Relaxed surfaces of ZnV2O6 (P-1)

Miller indices refer to the conventional cell with roughly a = 4.8 Å, b = 7.2 Å, c = 8.9 Å, alpha = 102.1°, beta = 90.2°, gamma = 93.9°. A slab's termination, or an adsorbate's site, needn't be the most stable one. Unless it was free, the lattice is the bulk crystal's, which may come from another functional.

A (010) slab (36 O, 12 V and 6 Zn atoms), relaxed in r2SCAN+U with the first 24 atoms held:
54
Lattice="4.8296 0 0 0.0222 8.8859 0 0 0 28.8856" pbc="T T F"
O 3.571 3.02 12.035
O 3.567 6.051 12.022
O 1.236 1.89 12.095
O 1.234 7.175 12.106
O 3.851 0.029 12.186
O 1.331 4.522 12.481
V 2.132 6.154 12.948
V 2.135 2.916 12.952
V 3.684 0.064 13.859
O 2.801 1.566 14.243
O 3.323 4.514 14.293
O 2.819 7.459 14.259
O 0.345 0.077 14.593
O 0.867 3.025 14.643
O 0.871 6.018 14.627
V 4.814 4.527 15.026
V 1.533 1.675 15.934
V 1.558 7.323 15.938
O 2.337 0.069 16.405
O 4.646 4.562 16.7
O 2.432 2.701 16.791
O 2.457 6.301 16.78
O 0.097 1.571 16.85
O 0.123 7.425 16.863
O 3.748 2.961 7.271
O 1.09 4.592 7.516
O 1.132 1.393 7.584
V 0.344 2.994 7.95
O 2.122 7.419 8.218
V 1.706 0.206 8.748
V 1.671 5.745 8.717
O 2.909 0.893 9.609
O 2.848 5.007 9.555
O 0.167 3.043 9.668
O 0.403 5.981 9.822
O 0.47 8.863 9.853
Zn 4.375 1.546 10.871
Zn 4.361 4.502 10.931
Zn 4.503 7.454 10.951
Zn 4.016 6.023 17.935
Zn 4.136 0.089 17.955
Zn 4.123 3.045 18.015
O 3.22 4.613 19.032
O 3.287 7.496 19.063
O 3.501 1.548 19.217
O 0.759 3.698 19.277
O 0.842 8.469 19.33
V 1.962 4.385 20.138
V 2.019 7.731 20.169
O 1.568 6.058 20.668
V 3.324 1.596 20.936
O 2.536 3.198 21.301
O 2.6 8.885 21.37
O 4.75 1.63 21.614

A (110) slab (54 O, 18 V and 9 Zn atoms), relaxed in r2SCAN+U with the first 33 atoms held:
81
Lattice="8.8731 0 0 -1.5193 8.7551 0 0 0 27.8558" pbc="T T F"
O 8.501 1.399 11.634
O -0.59 4.055 11.941
O -1.188 7.605 11.935
O 2.62 2.175 12.041
O 1.698 7.38 12.047
O 2.401 4.831 12.348
O 5.403 0.847 12.828
V 5.206 5.315 12.788
V 2.581 3.203 13.266
O 4.626 3.699 13.258
V 2.024 6.393 13.277
O 4.125 6.65 13.27
O 6.633 5.528 13.653
Zn -0.228 1.407 13.762
O 0.988 3.027 13.865
O 0.473 6.014 13.882
Zn -1.165 7.24 13.928
O 7.075 2.698 13.991
O 6.071 8.466 13.974
Zn -0.582 4.318 14.094
O 1.431 0.197 14.203
O 3.438 2.026 14.598
V 5.483 2.522 14.589
O 2.419 7.83 14.586
V 4.52 8.087 14.578
O 2.661 4.878 15.028
V 2.858 0.41 15.068
O 5.662 0.894 15.508
O 5.444 3.55 15.815
O 4.846 7.1 15.809
O -0.22 1.67 15.915
O -1.141 6.875 15.921
O -0.438 4.326 16.222
O -0.714 5.837 7.336
O 5.471 2.73 7.978
O 4.6 7.882 7.976
O 5.303 5.346 8.481
V -0.909 5.79 8.893
V 5.378 3.705 9.199
V 4.867 6.947 9.204
O 7.419 4.114 9.384
O 6.922 7.215 9.403
O 0.642 6.009 9.645
O 3.683 3.518 9.747
O 3.26 6.575 9.828
O 1.48 0.232 9.962
O 0.953 3.155 10.016
Zn 2.569 1.918 10.065
Zn 1.608 7.701 10.076
Zn 2.286 4.857 10.211
O 4.181 0.653 10.289
O 6.224 2.465 10.638
O 5.251 8.426 10.607
V 8.257 3.051 10.716
V 7.314 8.552 10.711
V 5.624 0.901 11.164
O 5.474 5.362 11.18
O 2.589 0.362 16.676
V 2.439 4.823 16.691
V -0.193 2.673 17.14
V -0.77 5.928 17.145
O 1.839 3.26 17.218
O 1.293 6.054 17.249
Zn 5.778 0.868 17.645
O 3.882 5.072 17.567
O 7.111 2.57 17.84
Zn 5.494 3.807 17.791
Zn 4.936 6.779 17.78
O 6.583 5.493 17.894
O 3.284 7.905 18.027
O 4.381 2.207 18.109
O 5.902 8.471 18.21
O 0.644 1.611 18.472
O -0.378 7.265 18.453
V 2.685 2.02 18.657
V 1.677 7.533 18.651
V -1.42 8.69 18.962
O 2.76 0.379 19.375
O 2.592 2.995 19.877
O 1.944 6.598 19.88
O 7.258 8.643 20.52

A (100) slab (54 O, 18 V and 9 Zn atoms), relaxed in r2SCAN+U:
81
Lattice="7.188 0 0 -1.8905 8.6825 0 0 0 30.5099" pbc="T T F"
O 0.384 3.448 7.036
O -0.431 8.345 7.036
O 0.785 6.056 7.52
V 0.861 4.402 8.188
V 0.296 7.654 8.242
O 2.974 0.537 9.019
O 2.302 3.48 8.952
O -0.382 4.347 9.428
O -0.956 7.307 9.409
O 1.822 6.539 9.689
V 2.294 1.936 9.791
O 0.608 1.587 9.892
Zn 6.301 2.8 10.506
Zn 5.905 5.727 10.546
Zn 5.107 8.57 10.467
O 4.168 6.869 10.953
O 5.481 1.094 11.118
V 2.511 6.568 11.145
O 4.853 4.107 11.183
O 2.977 2.106 11.331
O 2.349 4.96 11.917
O 1.737 7.944 11.986
O -0.971 8.479 12.133
O 0.142 3.338 12.152
O -0.07 5.994 12.239
V 4.569 0.852 12.57
V 3.878 3.976 12.583
V 0.698 4.514 13.101
V 0.019 7.655 13.1
O 4.671 2.49 13.4
O 5.606 0.054 13.516
O 4.457 5.131 13.539
O 2.824 0.583 13.848
O 2.21 3.473 13.845
O 1.559 6.339 14.272
O -0.314 4.386 14.472
O -0.952 7.341 14.471
V 2.062 1.933 14.694
O 0.411 1.606 14.771
Zn 5.899 2.739 15.164
Zn 5.546 5.667 15.346
Zn 4.777 8.544 15.255
O 3.846 6.8 15.739
V 2.195 6.474 15.816
O 5.209 1.065 16.039
O 4.571 4.02 16.038
O 2.698 2.068 16.238
O 2.047 4.934 16.665
O 1.432 7.824 16.662
O -0.2 3.276 16.971
O -1.349 8.353 16.994
O -0.414 5.916 17.11
V 4.238 0.752 17.41
V 3.559 3.893 17.409
V 0.379 4.43 17.926
V -0.312 7.555 17.94
O 4.327 2.412 18.271
O 4.115 5.069 18.358
O 3.337 8.61 18.377
O 2.52 0.462 18.524
O 1.908 3.446 18.593
O 1.28 6.3 19.179
O -0.596 4.299 19.327
V 1.746 1.838 19.365
O -1.224 7.313 19.392
O 0.089 1.538 19.557
Zn 5.54 2.679 19.964
Zn 5.144 5.607 20.004
Zn 4.448 8.519 20.043
O 3.649 6.82 20.618
V 1.963 6.47 20.719
O 2.435 1.868 20.821
O 5.213 1.099 21.101
O 4.639 4.059 21.082
O 1.283 7.869 21.491
O 1.955 4.926 21.558
V 3.961 0.752 22.268
V 3.396 4.004 22.322
O 3.472 2.35 22.99
O 4.688 0.061 23.474
O 3.873 4.958 23.474

A (112) slab (72 O, 24 V and 12 Zn atoms), relaxed in r2SCAN+U:
108
Lattice="8.8731 0 0 4.1596 12.4654 0 0 0 26.5691" pbc="T T F"
O 8.338 1.212 7.1
O 5.214 10.008 7.179
O 8.125 10.805 7.171
O 11.301 10.773 7.599
O 7.403 8.229 7.806
V 6.912 9.822 7.755
Zn 9.61 11.641 8.243
V 3.871 10.408 8.318
O 2.195 4.154 8.534
V 8.249 1.171 8.663
O 6.566 0.757 9.006
O 3.847 0.343 9.138
O 1.45 1.538 9.094
O 4.409 11.938 9.106
O 8.19 2.921 9.187
Zn 7.295 6.986 9.263
O 6.674 10.512 9.379
O 3.623 9.248 9.489
V 6.427 12.419 9.626
V 2.034 3.15 9.739
O 7.542 5.301 10.043
O 5.651 7.823 9.951
O 11.024 7.185 10.106
O 9.654 10.875 10.107
Zn 5.188 1.514 10.256
O 3.576 2.816 10.438
O 4.314 5.684 10.43
V 4.052 7.281 10.389
O 8.433 8.1 10.454
V 7.777 3.782 10.648
O 6.196 3.174 10.914
O 9.835 3.908 11
Zn 6.748 9.23 10.971
O 2.26 0.084 11.224
V 9.881 7.711 11.262
O 8.305 1.512 11.515
Zn 4.516 4.054 11.718
V 9.584 10.965 11.721
O 5.159 10.163 11.883
O 5.285 0.331 11.963
O 10.498 9.234 12.016
O 11.635 11.365 12.017
O 3.879 7.807 12.062
O 7.987 10.465 12.061
V 3.595 9.707 12.365
O 9.604 6.582 12.466
O 8.085 4.187 12.614
O 2.865 4.898 12.646
O 6.709 8.015 12.607
V 8.064 0.455 12.732
V 10.175 4.258 12.877
O 5.553 5.233 13.032
Zn 6.429 11.433 12.971
O 4.618 2.551 13.181
O 1.571 2.755 13.388
O 0.637 0.074 13.538
Zn 3.919 6.339 13.598
V 4.888 1.048 13.692
V 6.999 4.852 13.837
O 3.324 0.408 13.923
O 6.977 1.12 13.955
O 3.64 9.757 13.962
O 9.618 11.19 14.103
V 6.753 8.065 14.204
O 11.235 7.307 14.509
O 6.47 9.965 14.508
O 9.777 4.976 14.606
O 7.587 6.407 14.552
O 8.724 8.538 14.553
O 5.19 7.609 14.687
V 9.638 6.807 14.848
Zn 1.673 1.253 14.851
O 6.758 3.795 15.054
O 3.93 5.222 15.345
V 9.341 10.061 15.307
O 5.227 1.399 15.569
Zn 3.6 8.542 15.598
O 8.867 2.133 15.655
V 7.286 1.524 15.921
O 2.613 2.491 16.132
O 10.789 9.672 16.115
O 6.035 12.088 16.139
V 6.297 10.491 16.18
Zn 9.874 3.793 16.313
O 7.521 0.005 16.526
O 9.568 6.897 16.463
O 8.198 10.587 16.463
O 4.698 9.949 16.618
V 4.155 2.157 16.83
V 3.922 5.354 16.943
O 6.726 8.524 17.08
O 3.675 7.26 17.19
Zn 11.927 10.786 17.306
O 6.872 2.385 17.382
O 2.342 4.964 17.432
O 4.739 3.769 17.475
O 5.94 5.834 17.463
O 8.496 4.55 17.564
V 6.813 4.136 17.906
O 3.994 1.153 18.035
Zn 9.612 6.131 18.326
V 6.478 7.364 18.251
V 3.436 7.95 18.814
O 11.819 9.543 18.763
O 7.921 6.999 18.97
O 11.097 6.967 19.399
O 5.135 7.764 19.391
O 6.724 4.094 19.469

A (1-12) slab (72 O, 24 V and 12 Zn atoms), relaxed in r2SCAN+U with the first 64 atoms held:
108
Lattice="8.4411 0 0 1.7352 11.3013 0 0 0 30.5466" pbc="T T F"
V 6.489 11.197 11.531
Zn 1.642 1.419 11.598
O 2.809 5.913 11.744
O 1.643 3.419 11.783
O 4.089 8.247 11.947
O 3.649 1.21 12.29
O 4.929 3.544 12.493
O 6.094 6.038 12.455
Zn 6.096 8.038 12.639
V 2.984 9.561 12.706
O 6.457 10.029 12.78
O 6.201 1.024 13.128
O 7.478 3.97 13.191
O 0.465 1.457 13.337
V 2.682 6.263 13.489
O 9.738 10.174 13.525
V 6.108 4.734 13.555
O 8.044 7.949 13.589
Zn 0.919 3.414 13.696
V 4.172 2.094 13.837
O 3.971 10.18 13.802
V 7.597 0.565 13.903
O 2.277 7.955 13.867
O 1.374 5.371 14.055
O 2.801 2.857 14.201
O 4.079 5.804 14.264
O 5.558 8.1 14.611
V 9.031 8.568 14.686
Zn 5.919 10.091 14.753
O 4.185 0.79 14.937
O 5.351 3.284 14.899
O 6.631 5.618 15.102
O 7.925 9.882 15.445
O 7.471 0.915 15.648
O 8.636 3.409 15.609
Zn 8.637 5.409 15.794
V 5.525 6.932 15.861
O 8.998 7.4 15.935
O 1.579 1.341 16.346
O 2.036 9.696 16.283
O 4.741 10.129 16.491
V 5.224 3.634 16.643
V 8.649 2.104 16.71
O 2.144 5.32 16.744
O 3.838 7.545 16.68
Zn 3.461 0.785 16.851
O 4.819 5.326 17.022
O 6.512 7.551 16.957
V 8.449 10.766 16.991
V 3.433 9.237 17.058
O 3.915 2.741 17.21
O 5.343 0.228 17.355
O 6.621 3.175 17.418
O 8.1 5.47 17.766
V 3.132 5.939 17.84
Zn 8.461 7.462 17.908
O 7.892 0.655 18.054
O 8.462 9.462 18.092
O 0.731 2.989 18.257
O 2.026 7.253 18.599
O 2.737 0.78 18.764
O 3.306 9.587 18.802
Zn 2.738 2.78 18.948
V 8.067 4.303 19.016
O 2.734 2.444 7.284
O 8.559 8.863 8.736
V 2.354 2.645 8.799
O 1.192 3.945 9.106
O 3.518 8.703 9.309
O 2.557 6.233 9.485
O 1.785 1.168 9.557
Zn 3.699 10.547 9.652
O 3.623 3.394 9.832
O 6.232 4.267 10.094
V 8.345 8.897 10.301
O 5.524 10.658 10.343
V 2.956 7.58 10.419
O 5.597 1.627 10.549
V 1.643 4.768 10.644
Zn 6.866 5.956 10.627
V 5.132 3.187 10.747
O 6.986 7.863 10.734
O 8.09 10.52 10.83
O 8.722 5.564 10.983
O 1.503 8.323 11.052
O 2.907 10.767 11.475
O 3.208 4.732 19.071
O 4.612 7.177 19.495
O 5.834 9.935 19.563
O 6.466 4.979 19.717
V 7.689 1.011 19.799
O 7.57 7.637 19.813
Zn 7.691 9.544 19.919
V 4.472 10.731 19.902
O 7.224 2.571 19.998
V 3.159 7.92 20.127
O 9.032 4.841 20.203
V 6.211 6.602 20.245
O 8.324 11.233 20.452
O 0.757 0.805 20.715
Zn 2.416 4.953 20.895
O 2.595 3.03 20.99
O 3.558 9.267 21.061
O 2.597 6.797 21.237
O 3.188 0.253 21.441
V 2.026 1.553 21.748
O 5.997 6.637 21.811
O 1.646 1.755 23.262

A (001) slab (36 O, 12 V and 6 Zn atoms), relaxed in r2SCAN+U:
54
Lattice="4.8296 0 0 -0.3872 7.1776 0 0 0 31.613" pbc="T T F"
O 2.441 1.291 6.205
O 3.63 6.715 7.295
V 3.068 0.901 7.592
O 1.847 3.026 8.176
O 4.212 1.994 8.539
Zn -0.09 6.214 8.703
O 1.842 0.263 8.898
V 0.678 2.907 9.248
O 0.159 4.527 9.61
O 3.579 6.793 10.33
V 2.468 0.357 10.65
O 1.334 2.054 10.756
Zn 4.403 5.255 11.436
O 1.219 6.429 11.433
O 2.792 4.094 11.555
O 3.167 1.351 12.188
V 1.905 3.021 12.373
O 0.452 3.864 12.661
O 3.84 6.17 13.209
V 4.07 0.631 13.551
O 0.73 1.356 13.678
O 2.693 3.153 14.057
Zn 4.331 4.493 14.335
O 1.2 5.731 14.887
O 3.178 0.721 15.08
V 1.896 2.341 15.54
O 0.457 3.26 15.644
O 3.531 5.412 15.969
V 2.093 6.331 16.073
O 1.198 0.773 16.533
O 2.789 2.94 16.726
Zn 4.487 4.179 17.278
O 1.296 5.519 17.556
O 3.645 0.138 17.935
V 0.306 0.863 18.062
O 0.149 2.502 18.404
O 3.537 4.808 18.952
V 2.083 5.651 19.24
O 1.209 0.143 19.425
O 1.196 4.578 20.058
O 2.769 2.243 20.18
Zn 4.415 3.417 20.177
O 2.654 6.618 20.857
V 1.908 1.138 20.963
O 0.41 1.879 21.283
O 3.829 4.145 22.003
V 3.31 5.765 22.365
O 2.534 1.232 22.715
Zn 4.078 2.458 22.91
O -0.223 6.678 23.074
O 2.142 5.645 23.437
V 1.308 0.593 24.021
O 0.358 1.957 24.318
O 1.935 0.203 25.408

A (10-2) slab (72 O, 24 V and 12 Zn atoms), relaxed in r2SCAN+U with the first 58 atoms held:
108
Lattice="7.188 0 0 -2.4108 12.8848 0 0 0 30.0152" pbc="T T F"
Zn -1.366 7.486 11.535
O 3.218 2.152 11.552
V -0.026 10.65 11.778
O -0.082 5.935 11.894
O 2.44 4.878 12.144
O 5.752 1.41 12.199
O -0.1 8.927 12.466
Zn 0 0 12.566
O 4.877 3.958 12.665
O -0.975 11.474 12.932
O 2.337 8.007 12.987
O 4.859 6.949 13.238
V 4.803 2.235 13.354
Zn 6.144 5.399 13.597
O 1.559 10.732 13.58
O 1.119 1.175 13.779
V 2.32 4.49 13.878
O 3.866 0.63 14.048
O 4.412 9.386 13.998
V 0.66 8.543 14.14
O 0.671 4.331 14.169
V 3.857 7.906 14.241
O 3.846 12.117 14.212
O 3.061 2.933 14.333
O 0.105 7.062 14.383
V 2.197 11.958 14.503
O 5.809 2.388 14.602
O 2.958 5.716 14.801
Zn -1.627 11.05 14.784
V 2.125 1.328 15.027
O -0.342 9.499 15.143
O 5.492 4.974 15.449
O 2.18 8.441 15.394
O -0.36 12.49 15.716
Zn -0.26 3.564 15.815
O 4.617 7.522 15.915
O 1.176 2.153 16.182
O 2.077 11.571 16.236
O 4.599 10.513 16.487
V 4.543 5.799 16.603
O 3.71 1.411 16.829
Zn -1.305 8.962 16.846
O 0.859 4.739 17.028
V 2.06 8.054 17.127
O 6.563 0.065 17.247
O 3.606 4.194 17.297
O 0.411 7.894 17.419
V 0.4 12.106 17.389
O 5.997 2.796 17.461
V 3.597 11.469 17.491
O 2.801 6.497 17.583
O -0.155 10.626 17.633
V 4.348 2.637 17.752
O 5.548 5.952 17.852
Zn 0.524 1.728 18.034
O 2.698 9.28 18.05
V 1.865 4.892 18.277
O 1.809 0.178 18.392
O 0.725 7.451 7.482
O 2.678 1.182 8.987
V 0.365 7.061 8.965
O 3.499 10.593 8.969
O 0.219 5.331 9.228
Zn 4.895 9.45 9.431
O 5.449 0.35 9.518
O -1.06 7.898 9.546
O 2.633 4.408 9.913
O 5.062 3.385 10.014
V 2.821 11.686 10.125
O 1.72 7.252 10.173
Zn 6.352 1.855 10.346
V 2.515 0.81 10.507
O -0.991 10.46 10.491
O 0.85 0.723 10.828
V 0.923 4.877 10.844
O 1.756 9.881 10.914
O 0.963 12.138 10.932
O 0.347 3.392 11.048
V 3.789 3.735 10.983
O 4.074 8.415 10.975
V 2.432 8.397 11.285
O 3.769 11.584 11.45
O 1.88 12.009 18.666
O 5.4 8.579 18.822
O 1.679 3.162 19.039
Zn -0.565 7.039 19.135
O 4.325 11.084 19.133
O 4.41 2.094 19.415
O 0.985 5.814 19.366
V 4.194 9.281 19.913
Zn -1.549 12.265 19.94
O -0.206 1.142 19.964
O 3.393 4.717 20.344
O 3.39 7.674 20.365
V 1.672 11.614 20.397
V 5.486 1.54 20.701
O 2.36 10.151 20.668
V 2.249 3.383 20.789
O 5.79 6.157 20.806
O 0.045 11.608 20.759
V 4.025 6.236 21.091
O 5.019 9.598 21.216
O 4.924 0.029 21.364
Zn -0.631 4.586 21.43
O 2.853 2.085 21.492
O 5.709 2.85 21.695
O 1.071 4.003 21.806
O 3.76 6.174 22.647

A (01-2) slab (54 O, 18 V and 9 Zn atoms), relaxed in r2SCAN+U:
81
Lattice="4.8296 0 0 0.7966 15.1869 0 0 0 29.4193" pbc="T T F"
O 3.267 9.944 7.419
O 4.92 11.853 8.086
V 3.867 10.678 8.675
O 3.945 14.471 8.919
O 3.203 1.882 9.288
Zn 1.05 12.84 9.34
O 2.393 8.56 9.604
V 2.329 0.285 9.834
O 4.547 4.277 9.768
O 2.615 11.55 9.785
O 4.82 9.762 9.947
O 1.626 14.536 10.022
V 4.297 2.708 10.324
O 0.921 1.906 10.53
Zn 0.411 5.701 10.738
V 1.332 8.944 10.716
O 4.724 12.533 11.065
O 2.12 4.988 11.409
O 0.787 7.439 11.408
O 3.081 0.235 11.462
V 3.27 11.749 11.507
Zn 5.562 14.244 11.841
O 3.499 2.818 11.972
O 2.136 10.041 11.955
O 2.366 12.912 12.133
O 4.399 5.334 12.562
V 2.908 4.536 12.748
V 2.307 1.386 12.775
O 0.853 0.504 12.928
O 3.604 8.154 13.137
O 4.021 10.98 13.171
Zn 0.476 6.888 13.426
O 1.602 3.062 13.479
V 2.719 9.371 13.688
O 5.028 13.483 13.752
O 2.114 5.602 14.027
O 3.173 0.953 14.053
O 1.272 8.581 14.155
V 4.899 11.931 14.381
O 1.578 11.295 14.64
Zn 0 0 14.71
O 4.048 3.892 14.779
V 0.727 3.256 15.038
O 4.354 6.606 15.264
O 3.512 9.585 15.392
O 2.453 14.233 15.366
O 0.599 1.703 15.667
V 2.907 5.816 15.732
O 4.024 12.125 15.941
Zn 5.15 8.299 15.993
O 1.605 4.207 16.249
O 2.023 7.033 16.282
O 4.774 14.683 16.491
V 3.319 13.801 16.644
V 2.718 10.651 16.671
O 1.228 9.853 16.857
O 3.26 2.275 17.286
O 2.127 12.369 17.447
O 3.49 5.146 17.464
Zn 0.065 0.943 17.578
V 2.356 3.438 17.912
O 4.839 7.748 18.011
O 3.506 10.198 18.011
O 2.545 14.951 17.957
O 0.902 2.654 18.354
V 4.294 6.243 18.703
Zn 5.215 9.486 18.681
O 4.705 13.281 18.889
V 1.329 12.479 19.095
O 4 0.651 19.398
O 0.806 5.425 19.472
O 3.012 3.637 19.634
V 3.298 14.901 19.585
O 1.079 10.909 19.652
O 3.233 6.627 19.815
Zn 4.576 2.347 20.079
O 2.424 13.305 20.131
O 1.681 0.716 20.5
V 1.759 4.509 20.744
O 0.707 3.334 21.333
O 2.359 5.243 22

A (-111) slab (54 O, 18 V and 9 Zn atoms), relaxed in r2SCAN+U:
81
Lattice="8.4411 0 0 0.9192 10.061 0 0 0 27.3448" pbc="T T F"
O 1.86 8.295 6.774
O 2.045 5.733 7.948
V 2.273 7.536 8.088
O 4.019 7.539 8.26
O 6.758 7.459 8.396
O 1.353 3.261 8.955
V 2.365 4.574 9.211
V 5.465 7.62 9.287
Zn 8.061 3.044 9.539
O 3.971 3.881 9.475
O 7.04 4.578 9.549
O 1.526 8.307 9.487
O 5.441 9.183 9.95
Zn 1.074 10.027 10.32
O 2.051 0.379 10.545
O 2.027 5.419 10.624
O 7.667 1.624 10.71
O 5.493 6.445 10.709
O 4.519 1.349 10.874
O 8.146 6.528 10.914
V 4.337 3.001 11.021
V 7.013 5.394 11.025
Zn 1.59 7.381 11.3
V 4.302 9.873 11.299
O 5.772 3.556 11.701
O 3.655 8.095 11.671
O 8.903 9.052 11.909
O 2.959 3.164 12.022
O 8.254 4.059 11.993
V 7.704 2.399 12.389
O 6.226 8.68 12.365
Zn 1.802 4.729 12.599
V 4.719 6.947 12.621
O 3.773 5.662 12.753
O 3.253 0.315 12.945
O 0.621 1.754 12.942
O 6.415 5.887 12.944
V 7.621 9.283 12.989
O 1.345 6.592 13.129
O 6.511 1.004 13.182
Zn 2.542 2.075 13.672
O 7.013 3.146 14.163
O 4.658 7.62 14.216
O 4.462 2.397 14.403
O 1.83 3.836 14.399
V 6.822 4.929 14.356
O 8.029 8.325 14.401
O 2.229 8.55 14.592
V 1.283 7.265 14.724
Zn 4.201 9.483 14.746
V 5.821 1.752 14.956
O 8.218 5.532 14.98
O 2.125 0.987 15.322
O 5.271 0.092 15.351
O 5.54 5.16 15.436
O 7.752 0.595 15.644
O 2.347 6.117 15.674
V 1.7 4.339 16.046
Zn 4.413 6.831 16.045
V 0.747 1.15 16.324
V 7.431 8.818 16.32
O 6.297 7.684 16.431
O 0.564 2.802 16.47
O 5.858 2.527 16.635
O 8.951 7.767 16.636
O 3.976 8.793 16.721
O 3.032 3.772 16.8
Zn 4.929 4.185 17.025
O 0.562 5.029 17.395
Zn 5.463 1.107 17.805
O 7.404 9.634 17.796
O 1.113 0.27 17.87
O 4.476 5.905 17.858
V 8.979 6.592 18.057
V 3.638 9.637 18.133
O 3.73 0.89 18.39
O 7.685 6.753 18.949
O 1.984 6.673 19.085
V 3.73 6.676 19.257
O 3.957 8.479 19.397
O 4.143 5.917 20.571

A (10-1) slab (54 O, 18 V and 9 Zn atoms), relaxed in r2SCAN+U with the first 45 atoms held:
81
Lattice="7.188 0 0 -2.1506 9.8714 0 0 0 29.1097" pbc="T T F"
O 2.18 7.04 11.521
O 5.997 1.029 11.615
O -0.342 8.121 11.633
O 4.617 6 11.71
V 4.348 0.783 11.838
O 0.859 3.006 11.846
V 4.543 4.146 11.793
Zn -1.627 9.704 11.804
O 3.606 2.403 11.92
O 2.801 4.483 12.948
O 5.548 3.88 13.023
V 2.06 6.103 13.031
V 1.865 2.739 13.075
Zn -1.305 7.054 13.064
O 1.791 0.886 13.158
O 4.599 8.636 13.236
O 0.411 5.857 13.253
O 2.077 9.718 13.347
O 2.698 6.957 14.306
O 0.916 3.138 14.437
O -0.155 8.366 14.354
V 3.597 9.209 14.498
Zn -0.52 4.591 14.555
V 0.4 9.844 14.612
O 5.232 6.043 14.673
O 6.303 0.816 14.755
O 3.449 2.224 14.804
O 1.92 9.335 15.763
O 1.548 0.545 15.874
O 5.737 3.324 15.856
Zn 0.264 2.128 16.046
V 4.283 6.442 16.034
O 4.357 8.295 15.952
V 4.088 3.078 16.079
O 0.599 5.301 16.087
O 3.346 4.698 16.162
O 2.541 6.779 17.189
V 1.605 5.035 17.317
O 5.288 6.175 17.264
V 1.8 8.399 17.272
Zn -1.565 9.349 17.305
O 1.531 3.181 17.399
O 6.489 1.06 17.477
O 0.151 8.152 17.495
O 3.967 2.141 17.588
O 2.516 4.305 7.29
O 0.994 0.528 7.404
V 1.856 0.439 8.716
O 2.826 1.992 8.732
V 2.165 3.624 8.664
O 0.413 3.537 8.846
O 0.168 8.592 8.894
O 4.86 6.182 8.978
Zn -0.898 4.936 9.132
O 2.602 7.465 9.251
O 2.863 4.704 9.982
O 0.287 6.195 9.953
V 3.557 6.345 10.005
O 0.764 0.681 10.055
Zn -0.276 2.329 10.331
V 0.755 7.713 10.323
O 5.42 3.64 10.39
O 1.589 9.75 10.616
O 2.408 9.302 18.494
O 0.727 5.542 18.72
V 5.393 1.468 18.787
Zn -0.765 6.852 18.779
V 2.59 2.837 19.104
O 3.284 4.477 19.127
O -1.805 8.501 19.054
O 5.861 2.986 19.157
O 3.546 1.717 19.859
Zn -0.143 4.245 19.977
O 1.287 2.999 20.132
O 5.979 0.589 20.216
O 5.734 5.644 20.264
V 3.982 5.557 20.446
O 3.321 7.189 20.378
V 4.291 8.743 20.393
O 5.153 8.653 21.706
O 3.631 4.877 21.82

A (11-1) slab (54 O, 18 V and 9 Zn atoms), relaxed in r2SCAN+U with the first 33 atoms held:
81
Lattice="8.8731 0 0 -4.3588 9.1143 0 0 0 25.5267" pbc="T T F"
O 6.01 0.673 10.804
O 2.208 2.86 10.764
O -2.206 5.274 10.776
O 0.023 0.517 11.001
O 3.881 5.03 11.03
O -0.534 7.444 11.042
Zn 5.451 3.763 11.371
V 2.288 5.125 11.646
O 0.244 4.679 11.865
O 4.396 2.318 12.284
O 7.11 2.856 12.284
O 2.249 6.576 12.319
O 2.45 0.376 12.418
O 5.241 7.451 12.357
V 0.349 0.146 12.535
V -0.828 8.077 12.55
Zn 6.034 1.189 12.763
V 2.845 2.232 12.992
V -0.336 3.416 12.977
O 0.744 2.003 13.108
O 7.671 0.061 13.243
O 2.468 4.042 13.169
O 5.459 4.917 13.208
O 0.599 8.637 13.242
O -1.408 6.814 13.662
V 5.42 6.369 13.88
Zn 2.258 7.73 14.156
O 3.171 1.862 14.525
O -0.631 4.049 14.485
O 3.827 6.463 14.497
O 6.057 1.706 14.722
O 1.042 6.219 14.751
O -3.373 8.633 14.763
O 6.155 3.314 7.049
O -1.502 8.367 7.098
O 2.149 6.255 7.377
Zn -1.07 2.721 7.951
O 3.164 3.369 8.075
V 4.942 3.834 8.111
O 7.094 0.995 8.431
O 0.898 1.761 8.472
O 5.155 5.381 8.506
V -1.226 8.095 8.621
O -0.772 6.335 8.713
O 0.822 8.352 8.673
V 1.94 6.876 8.814
Zn 8.812 0.063 9.072
O 3.523 0.895 9.229
V 2.371 2.272 9.194
V 5.582 0.929 9.301
O -0.564 3.836 9.365
O 3.433 7.483 9.398
O -2.803 8.045 9.365
O 5.376 2.822 9.521
O 1.44 5.592 9.967
V -0.624 5.286 10.14
Zn 5.082 6.555 10.322
Zn 2.626 4.938 15.205
V -0.541 6.207 15.386
O -2.604 5.902 15.56
O 2.333 8.671 16.006
O 4.275 4.01 16.129
V 6.485 1.449 16.226
O 1.638 3.448 16.162
O -0.601 7.657 16.162
V 0.823 0.107 16.333
O -0.329 1.484 16.298
Zn 3.256 2.316 16.454
V 5.769 4.617 16.713
O -0.393 5.158 16.813
O 6.887 3.141 16.854
V 0.062 3.399 16.906
O 2.554 6.112 17.021
O 2.297 0.618 17.054
O 4.973 1.384 17.095
V 2.767 7.659 17.416
O 4.544 8.124 17.452
Zn -0.094 8.773 17.576
O 5.559 5.239 18.15
O 0.338 3.127 18.428
O 1.554 8.18 18.477
